Relaxed point defects in NdAsO4 (P21/c)

Each is one defect in a periodic cell, named by the atoms that it adds and removes. Nearby atoms may have rearranged, and its site needn't be the most stable one. Unless it was free, the lattice is the bulk crystal's, which may come from another functional.

Te in place of one As atom (As11Nd12O48Te, charge -1), loosely relaxed in r2SCAN:
72
Lattice="-6.6911 7.1266 0.0119 -1.789 -7.1266 -6.6937 -4.9021 -7.1266 6.7056" pbc="T T T"
O -8.228 -1.078 -5.984
As -7.367 -2.398 -5.367
O -4.219 -7.247 -4.938
Nd -1.989 -6.098 -4.842
As -5.367 -6.035 -4.625
O -6.289 -2.096 -4.103
O -4.447 -4.733 -4.046
O -6.513 0.704 -3.526
O -6.482 -6.423 -3.406
O -8.698 -0.84 -3.246
O -4.062 -9.635 -2.6
O -2.177 -5.12 -2.603
O -3.986 -2.513 -2.609
O -8.823 -5.072 -2.529
As -9.815 -1.206 -2.028
As -3.106 -1.205 -1.975
Nd -6.535 -1.087 -1.904
Nd -6.557 -8.251 -1.793
O -6.684 3.677 -1.774
O -4.286 -7.154 -1.693
O -4.292 -0.023 -1.698
O -6.702 -10.681 -1.634
O -6.592 -3.548 -1.589
Nd -11.119 -4.661 -1.507
Nd -4.449 2.459 -1.484
Nd -4.365 -4.727 -1.397
As -7.78 2.441 -1.375
As -7.775 -4.723 -1.254
O -8.71 -1.547 -0.802
O -6.763 1.202 -0.795
O -8.763 -8.59 -0.728
O -6.829 -6.018 -0.665
O -2.065 -1.533 -0.694
O -2.215 -4.328 -0.174
O -8.924 -4.32 -0.08
O -4.485 4.307 0.107
O -4.424 -2.905 0.184
O -11.121 -2.797 0.241
O -11.351 -5.656 0.723
O -6.465 -1.157 0.707
O -4.631 1.466 0.802
O -6.622 -8.364 0.856
O -4.57 -5.782 0.871
O -6.991 -10.93 1.349
Nd -9.001 -9.647 1.427
Nd -8.931 -2.389 1.444
As -5.571 -2.449 1.353
Nd -2.361 -2.623 1.515
O -8.812 0.022 1.515
Te -5.564 -9.677 1.711
O -9.048 -7.078 1.75
O -6.745 -3.631 1.66
O -6.761 3.563 1.651
Nd -6.713 -6.101 1.923
Nd -6.839 1.129 1.933
As -10.279 -5.939 2.003
As -3.525 -6.284 2.139
O -10.832 -0.982 2.41
O -9.554 -4.543 2.646
O -4.521 -2.101 2.629
O -9.207 2.248 2.611
O -4.611 -5.999 3.516
O -6.868 -0.8 3.488
O -6.837 -7.911 3.555
O -7.161 -5.123 4.086
O -8.937 -2.478 4.087
As -8.019 -1.181 4.673
Nd -11.429 -0.944 4.875
O -9.163 0.035 4.968
As -6.1 -4.728 5.351
O -5.289 -6.048 6.054
O -7.305 -4.264 6.456

Te in place of one As atom (As11Nd12O48Te, atomic moments summing to 0.8 μB), loosely relaxed in r2SCAN:
72
Lattice="-6.6911 7.1266 0.0119 -1.789 -7.1266 -6.6937 -4.9021 -7.1266 6.7056" pbc="T T T"
O -8.35 -1.157 -5.94
As -7.397 -2.435 -5.351
O -4.188 -7.169 -4.972
Nd -1.945 -6.125 -4.819
As -5.369 -5.993 -4.659
O -4.497 -4.672 -4.061
O -6.326 -2.067 -4.104
O -6.492 -6.401 -3.454
O -6.496 0.728 -3.465
O -8.703 -0.827 -3.199
O -4.002 -2.495 -2.658
O -2.173 -5.072 -2.628
O -4.11 -9.578 -2.526
O -8.865 -5.086 -2.542
As -3.108 -1.187 -2.052
As -9.829 -1.167 -1.976
Nd -6.556 -1.091 -1.866
Nd -6.518 -8.24 -1.849
O -4.287 -0.005 -1.764
O -6.668 -10.693 -1.691
O -4.281 -7.084 -1.684
O -6.663 3.629 -1.746
O -6.629 -3.537 -1.624
Nd -4.382 -4.657 -1.466
Nd -4.408 2.448 -1.499
Nd -11.072 -4.66 -1.421
As -7.799 2.427 -1.357
As -7.781 -4.739 -1.294
O -2.065 -1.483 -0.761
O -8.714 -8.59 -0.712
O -6.825 -6.021 -0.712
O -8.745 -1.505 -0.73
O -6.851 1.153 -0.744
O -2.239 -4.293 -0.172
O -8.897 -4.353 -0.076
O -4.435 -2.798 0.11
O -4.509 4.326 0.103
O -11.08 -2.916 0.299
O -6.519 -1.148 0.743
O -6.453 -8.277 0.773
O -11.327 -5.716 0.768
O -4.586 -5.636 0.796
O -4.641 1.467 0.762
O -7.014 -10.917 1.32
As -5.553 -2.421 1.332
Nd -9.084 -9.639 1.434
Nd -8.889 -2.458 1.492
Nd -2.306 -2.484 1.459
Te -5.581 -9.662 1.662
O -6.685 -3.633 1.678
O -9.005 0.026 1.712
O -6.762 3.502 1.666
O -9.054 -7.158 1.771
Nd -6.77 -6.077 1.881
Nd -6.819 1.075 1.917
As -10.255 -5.994 2.046
As -3.515 -5.957 2.065
O -9.426 -4.637 2.639
O -4.476 -2.043 2.574
O -10.87 -1.65 2.634
O -9.276 2.481 2.633
O -4.641 -6.243 3.312
O -6.825 -7.979 3.458
O -6.853 -0.777 3.496
O -7.096 -5.201 4.109
O -8.791 -2.552 4.11
As -7.982 -1.188 4.694
Nd -11.421 -1.013 4.904
O -9.17 -0.012 4.993
As -6.055 -4.733 5.36
O -5.146 -6.014 6.023
O -7.262 -4.299 6.476

Te in place of one As atom (As11Nd12O48Te, charge +1), loosely relaxed in HSE06:
72
Lattice="-6.6911 7.1266 0.0119 -1.789 -7.1266 -6.6937 -4.9021 -7.1266 6.7056" pbc="T T T"
O -8.342 -1.147 -5.933
As -7.431 -2.451 -5.348
Nd -4.271 -2.518 -5.227
O -4.168 -7.188 -4.977
Nd -1.915 -6.12 -4.767
As -5.35 -6.012 -4.698
O -4.481 -4.698 -4.084
O -6.362 -2.064 -4.105
O -6.507 -6.414 -3.524
O -6.478 0.744 -3.467
O -8.683 -0.77 -3.179
O -4.028 -2.522 -2.66
O -4.041 -9.593 -2.57
O -8.859 -5.081 -2.569
O -2.165 -5.091 -2.58
As -3.111 -1.213 -2.121
As -9.83 -1.153 -1.989
Nd -6.571 -8.179 -1.932
Nd -6.58 -1.06 -1.873
O -4.251 0.006 -1.855
O -4.311 -7.096 -1.715
O -6.608 -10.654 -1.581
O -6.622 -3.508 -1.641
O -6.635 3.59 -1.628
Nd -4.366 -4.655 -1.452
Nd -4.351 2.469 -1.479
Nd -11.012 -4.647 -1.435
As -7.78 -4.699 -1.331
As -7.798 2.407 -1.306
O -2.072 -1.474 -0.822
O -8.727 -8.614 -0.715
O -6.859 -5.989 -0.74
O -8.762 -1.481 -0.728
O -6.903 1.1 -0.703
O -8.969 -11.403 -0.15
O -8.909 -4.28 -0.134
O -2.257 -4.296 -0.147
O -4.435 -2.812 0.12
O -4.508 4.292 0.145
O -11.071 -2.838 0.254
O -6.41 -8.082 0.669
O -6.516 -1.147 0.743
O -4.613 1.449 0.721
O -11.318 -5.612 0.806
O -4.624 -5.604 0.801
As -5.558 -2.421 1.317
Nd -2.342 -2.51 1.449
Te -5.596 -9.467 1.497
Nd -8.872 -2.483 1.481
O -6.882 -10.721 1.71
O -9.077 -7.177 1.729
O -6.718 -3.605 1.661
O -9.077 -0.028 1.742
O -6.796 3.493 1.663
Nd -6.825 -5.992 1.914
Nd -6.812 1.05 1.895
As -10.236 -5.988 2.048
As -3.566 -5.985 2.058
O -9.308 -4.689 2.626
O -4.5 -2.063 2.575
O -9.386 2.454 2.686
O -11.034 -2.07 2.78
O -4.718 -6.443 3.218
O -6.835 -8.072 3.347
O -6.891 -0.75 3.506
O -7.024 -5.143 4.144
O -8.83 -2.517 4.111
As -8.006 -1.171 4.714
Nd -11.455 -1.031 4.952
O -9.196 -0.005 5.025
As -5.997 -4.705 5.411
O -5.108 -6.001 6.047

Te in place of one As atom (As11Nd12O48Te, atomic moments summing to 0.8 μB), relaxed in HSE06:
72
Lattice="-6.6911 7.1266 0.0119 -1.789 -7.1266 -6.6937 -4.9021 -7.1266 6.7056" pbc="T T T"
O -8.326 -1.154 -5.945
As -7.407 -2.449 -5.354
O -4.173 -7.169 -4.962
Nd -1.922 -6.14 -4.826
As -5.365 -6.006 -4.664
O -4.527 -4.674 -4.057
O -6.342 -2.079 -4.103
O -6.498 -6.432 -3.481
O -6.505 0.697 -3.497
O -8.702 -0.794 -3.177
O -3.978 -2.497 -2.659
O -2.155 -5.067 -2.638
O -4.084 -9.581 -2.519
O -8.847 -5.076 -2.546
As -3.116 -1.174 -2.055
As -9.838 -1.152 -1.973
Nd -6.55 -8.22 -1.862
Nd -6.59 -1.07 -1.88
O -4.302 -0.003 -1.779
O -6.642 -10.688 -1.66
O -4.299 -7.079 -1.697
O -6.648 3.629 -1.725
O -6.613 -3.532 -1.614
Nd -4.351 -4.639 -1.465
Nd -4.376 2.467 -1.499
Nd -11.031 -4.64 -1.409
As -7.791 2.432 -1.362
As -7.771 -4.724 -1.295
O -2.084 -1.471 -0.76
O -8.728 -8.588 -0.701
O -6.852 -6.023 -0.71
O -8.762 -1.487 -0.721
O -6.879 1.143 -0.746
O -2.246 -4.268 -0.203
O -8.903 -4.314 -0.105
O -4.432 -2.834 0.136
O -4.497 4.293 0.13
O -11.08 -2.937 0.317
O -6.5 -1.15 0.742
O -6.426 -8.264 0.77
O -11.311 -5.716 0.76
O -4.571 -5.65 0.792
O -4.628 1.454 0.755
O -7.024 -10.922 1.345
As -5.564 -2.436 1.332
Nd -9.106 -9.662 1.431
Nd -2.336 -2.5 1.441
Nd -8.921 -2.474 1.486
O -6.779 3.497 1.649
Te -5.594 -9.663 1.657
O -6.709 -3.634 1.659
O -8.988 0.029 1.735
O -9.042 -7.155 1.775
Nd -6.736 -6.09 1.89
Nd -6.792 1.06 1.922
As -10.249 -6.003 2.042
As -3.506 -5.963 2.063
O -9.456 -4.635 2.643
O -4.492 -2.062 2.577
O -9.305 2.492 2.635
O -10.877 -1.696 2.652
O -4.644 -6.276 3.286
O -6.822 -7.948 3.479
O -6.853 -0.751 3.527
O -7.066 -5.173 4.101
O -8.766 -2.553 4.11
As -7.99 -1.182 4.705
Nd -11.448 -0.994 4.896
O -9.186 -0.018 4.991
As -6.037 -4.721 5.366
O -5.168 -6.022 6.024
O -7.257 -4.275 6.457

Te in place of one As atom (As11Nd12O48Te, charge -1), loosely relaxed in HSE06:
72
Lattice="-6.6911 7.1266 0.0119 -1.789 -7.1266 -6.6937 -4.9021 -7.1266 6.7056" pbc="T T T"
O -8.199 -1.073 -5.989
As -7.374 -2.407 -5.369
O -4.203 -7.244 -4.931
Nd -1.963 -6.107 -4.852
As -5.366 -6.051 -4.631
O -6.307 -2.103 -4.1
O -4.479 -4.735 -4.047
O -6.522 0.684 -3.555
O -6.492 -6.455 -3.434
O -8.698 -0.801 -3.223
O -4.038 -9.639 -2.601
O -2.163 -5.097 -2.623
O -3.956 -2.515 -2.615
O -8.804 -5.063 -2.535
As -9.826 -1.192 -2.029
As -3.11 -1.195 -1.979
Nd -6.566 -1.067 -1.919
Nd -6.594 -8.229 -1.814
O -6.67 3.68 -1.754
O -4.305 -7.152 -1.7
O -4.306 -0.025 -1.724
O -6.672 -10.675 -1.621
O -6.578 -3.544 -1.581
Nd -11.075 -4.645 -1.503
Nd -4.423 2.471 -1.481
Nd -4.338 -4.713 -1.399
As -7.776 2.451 -1.385
As -7.764 -4.711 -1.257
O -8.729 -1.528 -0.797
O -6.79 1.199 -0.805
O -8.777 -8.59 -0.718
O -6.852 -6.019 -0.665
O -2.084 -1.521 -0.69
O -2.229 -4.309 -0.205
O -8.927 -4.286 -0.111
O -4.476 4.273 0.132
O -4.427 -2.948 0.208
O -11.119 -2.823 0.279
O -11.333 -5.652 0.715
O -6.442 -1.158 0.702
O -4.624 1.451 0.795
O -6.617 -8.356 0.853
O -4.556 -5.812 0.877
As -5.586 -2.464 1.349
O -7.001 -10.931 1.351
Nd -9.027 -9.675 1.418
Nd -8.954 -2.396 1.429
Nd -2.388 -2.654 1.508
O -6.765 -3.634 1.648
O -8.793 0.005 1.569
O -6.777 3.562 1.633
Te -5.589 -9.671 1.717
O -9.041 -7.065 1.76
Nd -6.682 -6.113 1.937
Nd -6.825 1.117 1.945
As -10.275 -5.938 2.002
As -3.522 -6.308 2.153
O -10.811 -1.016 2.417
O -9.578 -4.538 2.649
O -4.538 -2.122 2.626
O -9.229 2.237 2.615
O -4.622 -6.028 3.505
O -6.866 -0.77 3.522
O -6.829 -7.882 3.574
O -7.133 -5.103 4.088
O -8.905 -2.485 4.092
As -8.028 -1.173 4.683
Nd -11.45 -0.911 4.873
O -9.176 0.034 4.971
As -6.078 -4.71 5.355
O -5.299 -6.043 6.056
O -7.298 -4.244 6.437

Cr in place of one As atom (As11CrNd12O48, charge -1, atomic moments summing to 1.8 μB), loosely relaxed in r2SCAN:
72
Lattice="-6.6911 7.1266 0.0119 -1.789 -7.1266 -6.6937 -4.9021 -7.1266 6.7056" pbc="T T T"
O -8.28 -1.115 -5.961
As -7.353 -2.407 -5.362
O -4.187 -7.157 -4.994
Nd -1.937 -6.021 -4.819
As -5.358 -5.979 -4.652
O -6.289 -2.049 -4.102
O -4.449 -4.681 -4.048
O -6.487 -6.386 -3.451
O -6.497 0.762 -3.447
O -8.68 -0.749 -3.2
O -4.03 -9.574 -2.638
O -8.872 -5.053 -2.569
O -2.193 -5.08 -2.561
O -4.051 -2.459 -2.603
As -9.81 -1.156 -1.999
As -3.12 -1.164 -2.019
Nd -6.542 -1.079 -1.869
Nd -6.532 -8.227 -1.796
O -6.658 -10.676 -1.67
O -4.284 -7.095 -1.687
O -4.285 0.026 -1.693
O -6.638 -3.516 -1.638
O -6.636 3.582 -1.633
Nd -4.385 -4.643 -1.452
Nd -4.376 2.481 -1.462
Nd -11.08 -4.599 -1.408
As -7.8 -4.706 -1.313
As -7.806 2.403 -1.302
O -8.728 -1.517 -0.752
O -2.048 -1.519 -0.765
O -8.759 -8.622 -0.744
O -6.847 -5.987 -0.732
O -6.883 1.107 -0.704
O -8.959 -11.456 -0.144
O -8.926 -4.355 -0.094
O -2.241 -4.325 -0.107
O -11.125 -2.769 0.103
O -4.441 -2.816 0.148
O -4.438 4.313 0.13
O -6.592 -8.225 0.706
O -6.453 -1.087 0.733
O -11.319 -5.627 0.791
O -4.618 -5.625 0.769
O -4.635 1.508 0.781
As -5.583 -2.41 1.348
Cr -5.62 -9.54 1.363
Nd -8.92 -9.619 1.473
Nd -9.122 -2.486 1.475
Nd -2.309 -2.48 1.475
O -6.825 -10.793 1.639
O -6.756 -3.593 1.645
O -9.093 -7.159 1.741
O -9.069 -0.014 1.721
O -6.735 3.532 1.657
Nd -6.826 -6.089 1.856
Nd -6.824 1.076 1.9
As -3.556 -5.965 2.038
As -10.261 -5.976 2.059
O -4.506 -2.061 2.604
O -11.141 -2.018 2.617
O -9.338 2.465 2.65
O -9.354 -4.674 2.661
O -4.702 -6.357 3.227
O -6.897 -7.916 3.471
O -6.881 -0.747 3.501
O -7.093 -5.114 4.109
O -8.942 -2.454 4.104
As -8.03 -1.146 4.684
Nd -11.428 -1.104 4.795
O -9.198 0.044 4.996
As -6.023 -4.741 5.363
O -5.096 -6.026 5.972

Cr in place of one As atom (As11CrNd12O48, charge -3, atomic moments summing to 1.8 μB), loosely relaxed in r2SCAN:
72
Lattice="-6.6911 7.1266 0.0119 -1.789 -7.1266 -6.6937 -4.9021 -7.1266 6.7056" pbc="T T T"
O -8.29 -1.098 -5.89
As -7.351 -2.395 -5.323
O -4.23 -7.131 -5.175
Nd -2.026 -6.062 -4.727
As -5.351 -6.058 -4.383
O -4.462 -4.596 -4.098
O -6.288 -2.072 -4.06
O -6.842 -6.41 -3.546
O -6.514 0.719 -3.449
O -8.713 -0.701 -3.025
O -4.681 -6.643 -2.682
O -2.102 -4.95 -2.556
O -4.035 -2.447 -2.619
O -4.079 -9.46 -2.54
O -8.905 -4.975 -2.53
As -3.101 -1.17 -2.005
Nd -6.468 -8.154 -1.897
Nd -6.625 -1.146 -1.868
O -6.63 -10.681 -1.703
As -9.842 -1.04 -1.679
O -6.547 -3.624 -1.647
O -4.26 0.003 -1.634
Nd -4.306 -4.634 -1.533
O -6.557 3.611 -1.54
Nd -11.038 -4.528 -1.406
As -7.788 -4.727 -1.284
As -7.746 2.444 -1.257
Nd -4.354 2.417 -1.306
O -8.745 -8.567 -0.755
O -8.551 -1.967 -0.81
O -2 -1.603 -0.797
O -6.889 -6.059 -0.734
O -6.82 1.118 -0.722
O -8.923 -11.384 -0.189
O -8.862 -4.514 0.026
O -2.167 -4.354 -0.035
O -11.061 -2.843 0.2
O -4.372 -2.817 0.173
O -4.43 4.365 0.164
O -6.521 -8.229 0.694
O -4.611 -5.667 0.678
O -6.397 -1.066 0.703
O -11.353 -5.649 0.798
O -4.571 1.56 0.923
As -5.546 -2.391 1.324
Cr -5.607 -9.556 1.392
Nd -8.926 -9.634 1.468
Nd -9.074 -2.531 1.49
O -6.705 -3.588 1.633
Nd -2.28 -2.401 1.582
O -9.098 -0.032 1.64
O -6.82 -10.798 1.651
O -6.744 3.556 1.677
O -9.111 -7.171 1.764
Nd -6.858 -6.095 1.806
Nd -6.837 1.105 1.843
As -3.57 -5.975 1.978
As -10.289 -5.984 2.066
O -4.501 -2.042 2.605
O -9.372 2.452 2.64
O -9.388 -4.69 2.699
O -11.132 -2.034 2.653
O -4.731 -6.374 3.153
O -6.991 -0.838 3.411
O -6.897 -7.9 3.47
O -7.099 -5.117 4.095
O -8.992 -2.488 4.195
As -8.05 -1.163 4.687
Nd -11.399 -1.093 4.784
O -9.204 0.058 4.97
As -6.006 -4.735 5.329
O -5.125 -6.043 5.953

Cr in place of one As atom (As11CrNd12O48, charge -2, atomic moments summing to 2.6 μB), loosely relaxed in r2SCAN:
72
Lattice="-6.6911 7.1266 0.0119 -1.789 -7.1266 -6.6937 -4.9021 -7.1266 6.7056" pbc="T T T"
O -8.331 -1.12 -5.903
As -7.36 -2.403 -5.357
O -4.235 -7.134 -5.086
As -5.39 -5.963 -4.673
Nd -1.975 -6.048 -4.745
O -4.459 -4.678 -4.07
O -6.284 -2.057 -4.108
O -6.587 -6.389 -3.549
O -6.503 0.753 -3.444
O -8.705 -0.697 -3.066
O -4.038 -9.51 -2.576
O -8.872 -5.015 -2.552
O -2.17 -4.983 -2.555
O -4.064 -2.438 -2.617
O -4.473 -6.926 -2.051
As -3.119 -1.162 -2.014
Nd -6.581 -1.123 -1.875
Nd -6.494 -8.199 -1.849
As -9.836 -1.075 -1.777
O -6.638 -10.688 -1.659
O -6.571 -3.591 -1.662
O -4.261 0.041 -1.674
O -6.608 3.59 -1.587
Nd -4.37 -4.65 -1.469
Nd -4.365 2.49 -1.471
Nd -11.042 -4.549 -1.415
As -7.79 -4.713 -1.29
As -7.793 2.421 -1.271
O -8.51 -1.905 -0.788
O -2.04 -1.56 -0.777
O -8.761 -8.58 -0.741
O -6.861 -6.022 -0.737
O -6.9 1.09 -0.712
O -8.968 -11.407 -0.181
O -2.208 -4.335 -0.052
O -8.901 -4.487 -0.018
O -4.459 4.375 0.104
O -11.103 -2.806 0.158
O -4.396 -2.827 0.178
O -6.573 -8.237 0.71
O -4.613 -5.658 0.743
O -6.35 -1.028 0.739
O -11.349 -5.65 0.789
O -4.644 1.598 0.76
As -5.554 -2.394 1.345
Cr -5.621 -9.553 1.391
Nd -8.919 -9.61 1.46
Nd -9.102 -2.519 1.46
O -6.744 -3.57 1.617
Nd -2.289 -2.452 1.551
O -6.836 -10.8 1.651
O -9.083 -0.033 1.674
O -6.729 3.53 1.672
O -9.101 -7.162 1.758
Nd -6.837 -6.092 1.824
Nd -6.846 1.092 1.881
As -3.559 -5.982 2.024
As -10.281 -5.982 2.053
O -4.498 -2.09 2.631
O -11.144 -2.026 2.646
O -9.381 -4.678 2.669
O -9.332 2.437 2.654
O -4.711 -6.365 3.21
O -6.896 -7.911 3.47
O -6.902 -0.742 3.478
O -7.079 -5.101 4.086
O -8.921 -2.46 4.108
As -8.029 -1.134 4.681
Nd -11.433 -1.097 4.803
O -9.209 0.054 4.968
As -6.019 -4.74 5.356
O -5.149 -6.05 5.987

Cr in place of one As atom (As23CrNd24O96, charge +1), loosely relaxed in r2SCAN:
144
Lattice="-8.4801 7.1266 -6.6818 -8.4801 -7.1266 -6.6818 -3.1131 0 13.3993" pbc="T T T"
O -14.959 0.762 -10.158
O -12.514 -2.45 -9.285
As -11.587 -1.16 -8.68
Nd -15.018 -1.073 -8.555
O -12.753 0.026 -8.358
Nd -12.862 2.483 -8.14
O -10.498 -1.523 -7.432
O -15.331 1.143 -7.414
O -10.681 -4.323 -6.774
O -10.722 2.794 -6.796
O -12.91 -2.797 -6.538
O -14.976 -1.108 -5.954
O -8.286 6.011 -5.961
O -8.182 -1.094 -5.933
O -13.104 1.515 -5.903
Cr -7.329 -2.385 -5.374
As -7.358 4.72 -5.356
As -14.058 -2.401 -5.346
Nd -10.835 -2.491 -5.189
Nd -10.789 4.64 -5.213
O -8.439 -3.556 -5.029
O -17.564 -0.032 -4.978
O -10.861 -0.042 -4.978
O -8.531 3.544 -5.02
Nd -8.623 -6.09 -4.806
Nd -15.308 1.081 -4.796
Nd -8.638 1.138 -4.76
As -12.031 1.146 -4.652
O -11.105 -4.684 -4.052
O -12.983 -2.047 -4.088
O -6.339 -2.022 -4.126
O -11.091 2.432 -4.052
O -6.284 5.077 -4.101
O -6.487 0.736 -3.448
O -13.166 0.758 -3.449
O -15.373 -0.772 -3.206
O -8.678 -0.756 -3.212
O -8.68 6.358 -3.212
O -8.86 -5.058 -2.598
O -10.734 -2.452 -2.616
O -4.07 -2.434 -2.63
O -15.561 2.039 -2.559
O -10.743 4.672 -2.609
O -8.863 2.063 -2.545
As -16.503 -1.172 -2.001
As -9.817 -1.153 -2.014
As -3.132 -1.151 -2.02
As -9.814 5.962 -2.007
Nd -13.241 -1.082 -1.851
Nd -6.55 -1.046 -1.798
O -6.637 -3.504 -1.68
O -17.671 0.014 -1.677
O -10.984 0.03 -1.686
O -4.287 0.041 -1.678
O -13.325 -3.539 -1.622
O -13.332 3.595 -1.622
O -6.623 3.602 -1.621
Nd -11.071 -4.651 -1.456
Nd -11.075 2.482 -1.447
Nd -4.369 2.49 -1.447
As -7.791 -4.701 -1.337
As -14.499 2.409 -1.297
As -7.795 2.425 -1.286
O -2.057 -1.521 -0.77
O -8.736 5.609 -0.756
O -15.435 -1.523 -0.741
O -8.752 -1.503 -0.747
O -13.576 1.117 -0.691
O -6.873 1.129 -0.687
O -8.929 -4.318 -0.132
O -15.646 2.819 -0.107
O -8.936 2.808 -0.091
O -11.135 -2.805 0.129
O -4.454 -2.795 0.125
O -11.135 4.334 0.136
O -13.196 -1.119 0.744
O -6.507 -1.109 0.746
O -11.329 -5.617 0.781
O -18.02 1.538 0.786
O -11.32 1.518 0.782
O -4.629 1.52 0.783
As -12.269 -2.416 1.331
As -5.579 -2.408 1.338
As -12.261 4.717 1.344
Nd -15.683 -2.481 1.497
Nd -8.999 -2.484 1.474
Nd -8.991 4.648 1.488
O -13.433 -3.599 1.671
O -6.747 -3.593 1.658
O -15.775 -0.014 1.72
O -9.082 -0.033 1.722
O -2.397 -0.041 1.704
O -13.426 3.525 1.674
O -6.74 3.539 1.663
Nd -13.515 1.071 1.907
Nd -6.832 1.089 1.91
As -10.253 -5.977 2.031
As -3.558 1.149 2.035
As -16.943 1.171 2.039
As -10.245 1.16 2.036
O -9.322 -4.683 2.628
O -11.195 -2.057 2.586
O -4.505 -2.054 2.592
O -9.319 2.448 2.644
O -16.034 2.477 2.643
O -11.195 5.076 2.601
O -11.379 -6.365 3.246
O -11.383 0.762 3.235
O -4.69 0.759 3.241
O -13.579 -0.768 3.501
O -6.897 -0.774 3.492
O -8.971 -2.458 4.115
O -13.779 2.047 4.141
O -7.085 2.04 4.14
O -8.953 4.664 4.086
O -13.765 -5.07 4.154
As -8.033 -1.161 4.691
Nd -11.445 -1.083 4.776
Nd -4.752 -1.083 4.83
Nd -11.449 6.033 4.832
O -9.203 0.021 5.029
O -2.497 0.025 4.999
O -11.509 -3.535 5.082
O -11.537 3.581 5.076
Nd -9.282 -4.704 5.195
Nd -9.285 2.476 5.256
As -12.683 -4.718 5.401
As -12.704 2.393 5.4
As -6.01 2.401 5.393
O -11.762 -6.019 5.992
O -6.976 -1.52 5.958
O -11.779 1.096 5.999
O -5.089 1.104 5.99
O -7.143 2.793 6.598
O -9.342 4.323 6.84
O -9.381 -2.827 6.863
O -4.739 -1.132 7.439
O -9.549 1.52 7.505
Nd -7.117 -2.481 8.188
O -7.315 -0.048 8.421
Nd -5.049 1.086 8.59
As -8.468 1.151 8.752
O -7.532 2.437 9.351
O -5.114 -0.765 10.17

Cr in place of one As atom (As23CrNd24O96, atomic moments summing to 0.9 μB), loosely relaxed in r2SCAN:
144
Lattice="-8.4801 7.1266 -6.6818 -8.4801 -7.1266 -6.6818 -3.1131 0 13.3993" pbc="T T T"
O -14.968 0.756 -10.144
O -12.533 -2.454 -9.301
As -11.608 -1.161 -8.699
Nd -15.028 -1.083 -8.55
O -12.773 0.027 -8.372
Nd -12.859 2.478 -8.14
O -10.531 -1.522 -7.448
O -15.353 1.116 -7.394
O -10.716 -4.329 -6.796
O -10.721 2.802 -6.798
O -12.921 -2.807 -6.55
O -8.288 -1.116 -5.978
O -8.292 6.011 -5.959
O -14.98 -1.116 -5.948
O -13.113 1.514 -5.905
Cr -7.375 -2.405 -5.369
As -7.366 4.718 -5.36
As -14.052 -2.408 -5.347
Nd -10.774 -2.488 -5.203
Nd -10.788 4.645 -5.208
O -8.542 -3.594 -5.006
O -17.566 -0.031 -4.965
O -10.872 -0.032 -4.978
O -8.532 3.53 -5.033
Nd -8.628 -6.045 -4.799
Nd -15.311 1.078 -4.789
Nd -8.624 1.082 -4.8
As -12.041 1.152 -4.65
O -6.3 -2.111 -4.096
O -12.982 -2.05 -4.09
O -11.112 2.445 -4.052
O -6.294 5.074 -4.104
O -11.12 -4.681 -4.047
O -6.486 0.742 -3.466
O -13.174 0.759 -3.447
O -15.375 -0.763 -3.197
O -8.688 -0.765 -3.215
O -8.686 6.362 -3.208
O -8.875 -5.078 -2.567
O -10.744 -2.453 -2.606
O -4.054 -2.45 -2.612
O -15.567 2.046 -2.555
O -8.874 2.046 -2.566
O -10.745 4.674 -2.606
As -16.508 -1.159 -1.995
As -9.818 -1.159 -2.009
As -3.124 -1.156 -2.02
As -9.819 5.967 -2.006
Nd -13.237 -1.083 -1.857
Nd -6.547 -1.085 -1.867
O -17.673 0.029 -1.668
O -10.983 0.029 -1.681
O -4.293 0.029 -1.691
O -13.327 -3.534 -1.624
O -6.636 -3.534 -1.636
O -13.33 3.592 -1.626
O -6.636 3.59 -1.637
Nd -4.38 2.484 -1.455
Nd -11.072 -4.647 -1.447
Nd -11.076 2.482 -1.446
As -7.804 -4.72 -1.311
As -14.496 2.406 -1.299
As -7.803 2.404 -1.309
O -8.745 -1.516 -0.753
O -2.053 -1.515 -0.763
O -8.746 5.609 -0.751
O -15.436 -1.519 -0.739
O -13.572 1.113 -0.696
O -6.874 1.112 -0.712
O -8.934 -4.324 -0.106
O -15.636 2.799 -0.1
O -8.936 2.8 -0.106
O -11.137 -2.803 0.143
O -4.446 -2.803 0.134
O -11.142 4.322 0.144
O -13.197 -1.115 0.748
O -6.505 -1.115 0.734
O -11.324 -5.612 0.787
O -18.012 1.528 0.802
O -11.327 1.513 0.788
O -4.635 1.512 0.776
As -12.27 -2.408 1.346
As -5.579 -2.407 1.337
As -12.279 4.718 1.346
Nd -15.688 -2.486 1.496
Nd -9 -2.482 1.484
Nd -9.003 4.643 1.484
O -13.434 -3.597 1.672
O -6.745 -3.595 1.661
O -15.782 -0.035 1.726
O -9.087 -0.032 1.716
O -2.399 -0.033 1.705
O -13.444 3.53 1.671
O -6.741 3.534 1.66
Nd -13.527 1.083 1.909
Nd -6.834 1.082 1.894
As -10.251 -5.97 2.041
As -10.252 1.156 2.042
As -3.565 1.153 2.034
As -16.944 1.154 2.058
O -9.326 -4.678 2.643
O -11.197 -2.05 2.601
O -4.506 -2.05 2.592
O -9.326 2.448 2.642
O -11.202 5.075 2.6
O -16.012 2.441 2.66
O -11.384 -6.366 3.245
O -11.386 0.76 3.244
O -4.699 0.757 3.236
O -13.587 -0.763 3.499
O -6.896 -0.763 3.484
O -13.775 -5.079 4.141
O -8.957 -2.45 4.091
O -13.775 2.048 4.144
O -7.086 2.048 4.127
O -8.956 4.676 4.087
As -8.027 -1.157 4.689
Nd -11.449 -1.082 4.834
Nd -4.757 -1.084 4.831
Nd -11.448 6.044 4.832
O -9.195 0.029 5.014
O -2.503 0.028 5.002
O -11.535 -3.537 5.066
O -11.536 3.594 5.072
Nd -9.285 -4.65 5.241
Nd -9.283 2.48 5.244
As -12.701 -4.723 5.395
As -12.702 2.408 5.397
As -6.012 2.405 5.382
O -6.955 -1.516 5.943
O -11.773 -6.014 5.996
O -11.774 1.115 5.996
O -5.085 1.113 5.983
O -7.145 2.798 6.586
O -9.348 -2.767 6.827
O -9.346 4.321 6.837
O -4.713 -1.11 7.426
O -9.537 1.513 7.483
Nd -7.236 -2.493 8.18
O -7.304 -0.042 8.412
Nd -5.043 1.073 8.585
As -8.464 1.149 8.737
O -7.538 2.441 9.338
O -5.104 -0.758 10.18
